Relaxed surfaces of BCuO2 (I-42d)

Miller indices refer to the conventional cell with roughly a = 4.3 Å, c = 6.5 Å. A slab's termination, or an adsorbate's site, needn't be the most stable one. Unless it was free, the lattice is the bulk crystal's, which may come from another functional.

A (102) slab (16 B, 16 Cu and 32 O atoms), relaxed in r2SCAN:
64
Lattice="4.3257 0 0 0 11.0388 0 0 0 24.1853" pbc="T T F"
O 2.038 3.584 6.655
Cu 1.217 1.925 6.867
O 0.593 0.284 7.366
O 1.656 5.867 7.384
Cu 2.238 10.312 7.447
B 2.111 4.537 7.597
Cu 3.368 2.342 7.659
O 1.25 8.191 7.838
B 2.106 7.125 7.856
O 3.422 7.235 8.224
Cu 0.095 5.3 8.549
O 3.784 9.64 8.617
B 0.097 0.02 8.696
B 0.048 8.307 8.671
O 2.762 4.281 8.828
O 3.353 0.98 9.087
O 1.164 0.046 9.743
B 2.226 1.08 10.048
O 1.651 2.428 10.022
B 2.167 3.781 10.137
O 0.526 7.965 10.082
Cu 2.248 9.378 10.097
Cu 2.041 6.627 10.258
O 1.052 4.76 10.392
O 3.234 3.883 11.146
Cu 0.067 2.134 11.326
O 2.743 0.732 11.43
B 4.314 4.854 11.426
O 3.712 6.256 11.374
B 4.266 7.649 11.41
Cu 0.018 10.481 11.37
O 3.175 8.615 11.734
O 1.012 7.747 12.451
B 2.151 0.47 12.759
O 0.58 4.591 12.755
Cu 2.181 5.881 12.816
B 2.103 8.713 12.775
O 1.549 10.105 12.811
Cu 2.229 3.189 12.859
O 1.071 1.44 13.039
O 3.215 0.563 13.793
Cu 4.204 9.735 13.927
B 0.005 1.542 14.048
B 0.063 4.244 14.137
Cu 0.086 6.984 14.088
O 2.689 8.397 14.104
O 3.814 2.895 14.163
O 3.327 5.277 14.443
O 1.19 4.343 15.098
O 0.599 1.042 15.357
B 2.26 5.303 15.49
B 2.211 8.055 15.514
Cu 2.257 0.023 15.636
O 1.621 6.722 15.568
O 1.259 9.127 15.961
O 3.413 8.171 16.347
B 4.269 9.237 16.329
Cu 1.206 2.982 16.526
B 4.274 0.786 16.589
Cu 0.075 6.05 16.738
O 2.756 5.039 16.819
O 3.819 10.495 16.802
Cu 3.38 3.398 17.319
O 4.2 1.739 17.53

A (213) slab (28 B, 28 Cu and 56 O atoms), relaxed in r2SCAN with the first 44 atoms held:
112
Lattice="9.1887 0 0 2.0364 9.4557 0 0 0 24.5088" pbc="T T F"
B 2.558 2.417 10.224
B 7.152 2.417 10.224
O 1.675 3.619 10.216
O 6.27 3.619 10.216
B 4.855 3.902 10.593
B 9.449 3.902 10.593
O 2.162 7.428 10.602
O 6.756 7.428 10.602
Cu 2.558 5.386 10.962
Cu 7.152 5.386 10.962
Cu 4.855 6.87 11.332
Cu 9.449 6.87 11.332
O 2.423 1.716 11.533
O 7.017 1.716 11.533
O 3.972 8.78 11.5
O 8.567 8.78 11.5
O 4.233 0.1 11.692
O 8.828 0.1 11.692
B 2.558 8.354 11.701
B 7.152 8.354 11.701
B 2.819 0.382 12.07
B 7.413 0.382 12.07
O 4.72 3.909 12.078
O 9.314 3.909 12.078
Cu 0.522 1.867 12.439
Cu 5.116 1.867 12.439
Cu 2.819 3.351 12.808
Cu 7.413 3.351 12.808
O 1.936 5.261 12.976
O 6.53 5.261 12.976
O 2.423 7.652 13.009
O 7.017 7.652 13.009
B 5.116 4.835 13.177
B 9.71 4.835 13.177
O 4.233 6.036 13.169
O 8.828 6.036 13.169
B 2.819 6.319 13.546
B 7.413 6.319 13.546
O 2.683 0.389 13.555
O 7.278 0.389 13.555
Cu 5.116 7.803 13.916
Cu 9.71 7.803 13.916
Cu 2.819 9.287 14.285
Cu 7.413 9.287 14.285
O 1.352 0.585 7.12
O 5.947 0.585 7.12
O 3.667 1.239 7.317
O 8.262 1.239 7.317
Cu 4.112 3.159 7.552
Cu 8.707 3.159 7.552
O 4.295 4.967 7.641
O 8.889 4.967 7.641
B 0.112 0.337 7.689
B 4.706 0.337 7.689
Cu 2.327 4.813 7.701
Cu 6.922 4.813 7.701
B 2.369 1.095 7.866
B 6.963 1.095 7.866
O 6.441 8.765 8.526
O 11.035 8.765 8.526
O 1.397 6.348 8.555
O 5.991 6.348 8.555
B 4.584 5.874 8.732
B 9.178 5.874 8.732
O 3.683 7.091 8.713
O 8.277 7.091 8.713
B 2.325 7.285 9.104
B 6.919 7.285 9.104
O 2.105 1.462 9.158
O 6.699 1.462 9.158
Cu 4.602 8.68 9.524
Cu 9.196 8.68 9.524
Cu 0.223 0.978 9.949
Cu 4.817 0.978 9.949
O 3.959 2.809 9.994
O 8.554 2.809 9.994
O 4.438 5.225 10.086
O 9.033 5.225 10.086
O 4.926 4.117 14.44
O 9.521 4.117 14.44
O 2.144 2.546 14.512
O 6.739 2.546 14.512
B 2.965 1.366 14.637
B 7.56 1.366 14.637
O 4.442 1.674 14.619
O 9.036 1.674 14.619
B 0.767 2.864 14.919
B 5.362 2.864 14.919
O 2.676 6.381 14.992
O 7.271 6.381 14.992
O 2.51 0.631 15.87
O 7.104 0.631 15.87
O 4.44 7.702 15.974
O 9.035 7.702 15.974
B 3.481 6.686 16.062
B 8.076 6.686 16.062
B 5.115 8.876 16.384
B 9.71 8.876 16.384
O 0.851 2.974 16.505
O 5.445 2.974 16.505
Cu 1.94 4.644 16.744
Cu 6.535 4.644 16.744
Cu 4.826 1.238 17.111
Cu 9.42 1.238 17.111
Cu 4.224 4.27 17.108
Cu 8.819 4.27 17.108
O 6.197 8.948 17.147
O 10.791 8.948 17.147
Cu 2.685 2.317 17.189
Cu 7.279 2.317 17.189
O 3.317 5.914 17.188
O 7.911 5.914 17.188

A (301) slab (16 B, 16 Cu and 32 O atoms), relaxed in r2SCAN with the first 27 atoms held:
64
Lattice="4.3257 0 0 -2.1628 10.5094 0 0 0 26.8628" pbc="T T F"
O 1.598 1.848 11.15
O 3.244 0.065 11.303
Cu 0 7.942 11.327
B 2.163 9.619 11.679
O 0.565 5.203 11.856
B 2.163 0.787 12.032
Cu 0 2.465 12.385
O -1.081 10.342 12.409
O 1.598 8.558 12.561
Cu 2.163 4.142 12.738
O -1.081 6.774 12.714
B 0 5.819 13.09
O 2.728 1.403 13.267
B 2.163 7.497 13.443
O 1.081 6.542 13.82
Cu 0 9.174 13.796
O -0.565 4.758 13.972
Cu 0 0.342 14.149
O 1.081 2.974 14.125
B 2.163 2.019 14.501
O -1.598 8.113 14.678
B 0 3.697 14.854
O 3.244 2.742 15.231
Cu 2.163 5.374 15.207
O 1.598 0.958 15.383
O 1.081 9.684 15.536
Cu 0 7.052 15.56
O 3.422 0.932 7.268
B -0.005 0.086 7.877
B 2.425 1.338 8.14
O 1.263 0.567 8.164
O 1.741 9.357 8.282
O -0.798 7.783 8.584
O 2.709 2.332 9.026
B 2.32 8.315 9.138
B 0.014 6.873 9.218
O 1.355 7.218 9.421
Cu 0.149 9.863 9.637
O -0.482 5.68 9.699
O 1.05 3.847 9.882
Cu -0.063 1.497 10.057
B 2.116 3.009 10.243
O -1.579 8.992 10.465
B 0.036 4.583 10.553
O 3.213 3.687 10.975
Cu 2.194 6.209 10.997
B 2.176 8.759 15.987
O 0.59 4.263 16.095
B -0.023 10.369 16.286
O -1.07 9.423 16.643
O 1.588 7.646 16.756
Cu 1.231 2.351 16.904
O -1.121 5.822 16.859
B -0.042 4.909 17.308
O 2.596 0.523 17.529
B 2.165 6.598 17.616
Cu 3.381 2.141 17.903
O 1.011 5.693 18.029
O -0.454 3.886 18.288
Cu 1.933 3.974 18.61
O 2.69 7.053 18.886
Cu 0.177 9.754 18.877
Cu 0.235 7.407 19.061
Cu 2.277 8.78 19.456

A (103) slab (24 B, 24 Cu and 48 O atoms), relaxed in r2SCAN with the first 34 atoms held:
96
Lattice="7.6505 0 0 2.4458 8.2984 0 0 0 26.2644" pbc="T T F"
O 3.759 0.558 11.111
O 4.982 4.707 11.111
Cu 5.831 2.791 11.364
O 7.876 3.316 11.375
Cu 7.054 6.94 11.364
O 9.099 7.465 11.375
B 0.783 2.024 11.869
B 2.006 6.173 11.869
O 2.244 2.182 12.122
O 3.467 6.331 12.122
B 3.386 1.257 12.374
B 4.608 5.406 12.374
Cu 5.988 0.49 12.88
O 4.554 2.04 12.868
Cu 7.211 4.639 12.88
O 5.777 6.189 12.868
O 7.741 1.639 13.132
O 8.964 5.789 13.132
O 2.985 0.248 13.396
Cu 2.163 3.872 13.385
O 4.208 4.397 13.396
Cu 3.386 8.021 13.385
B 4.765 3.105 13.89
B 5.988 7.254 13.89
O 6.226 3.264 14.143
O 7.449 7.413 14.143
B 7.367 2.338 14.395
B 8.59 6.487 14.395
Cu 2.319 1.571 14.9
O 8.536 3.121 14.889
Cu 3.542 5.72 14.9
O 9.759 7.27 14.889
O 4.072 2.721 15.153
O 5.295 6.87 15.153
O 7.541 0.235 6.896
Cu 6.213 1.476 6.886
O 4.999 2.847 6.991
Cu 6.76 3.945 6.97
O 8.484 4.875 7.18
O 3.111 4.149 7.954
B 1.71 4.274 8.048
B 2.969 8.23 8.008
Cu 7.873 6.504 8.059
O 4.428 8.274 8.085
B 4.417 3.239 8.225
B 5.394 7.529 8.771
Cu 7.043 2.447 8.875
O 5.468 4.005 8.926
O 6.701 8.01 8.876
Cu 1.826 1.763 8.957
Cu 2.955 5.792 9.023
O 3.914 2.141 9.196
O 1.096 3.595 9.184
O 2.344 7.69 9.172
O 5.036 6.313 9.299
B 4.512 0.927 9.774
B 5.704 5.046 9.862
O 5.951 1.067 10.024
O 7.147 5.265 10.102
B 7.081 0.135 10.375
B 8.278 4.36 10.414
Cu 3.3 3.5 10.8
O 0.581 0.956 10.852
O 1.808 5.114 10.86
Cu 4.487 7.743 10.963
Cu 4.908 0.837 15.333
O 6.969 1.34 15.409
O 8.183 5.481 15.42
Cu 6.151 4.972 15.453
B 7.558 0.054 15.85
B 8.726 4.174 15.899
O 1.342 0.206 16.147
O 2.534 4.359 16.198
B 3.672 3.466 16.437
B 4.897 7.562 16.403
O 3.724 0.001 16.943
Cu 6.295 2.719 16.946
O 4.843 4.202 16.905
O 8.018 3.76 17.138
O 9.164 8.008 17.088
O 3.284 2.341 17.396
Cu 7.646 6.721 17.385
B 4.101 1.215 17.493
Cu 2.404 6.065 17.518
O 4.546 6.627 17.468
B 6.586 0.695 18.127
B 5.032 5.228 18.053
O 5.313 1.311 18.218
O 6.547 5.36 18.215
Cu 1.492 2.013 18.274
B 7.709 4.556 18.321
Cu 3.644 7.788 18.782
O 7.607 0.958 18.959
O 4.345 4.974 19.198
O 8.439 4.387 19.418
Cu 2.586 4.652 19.357
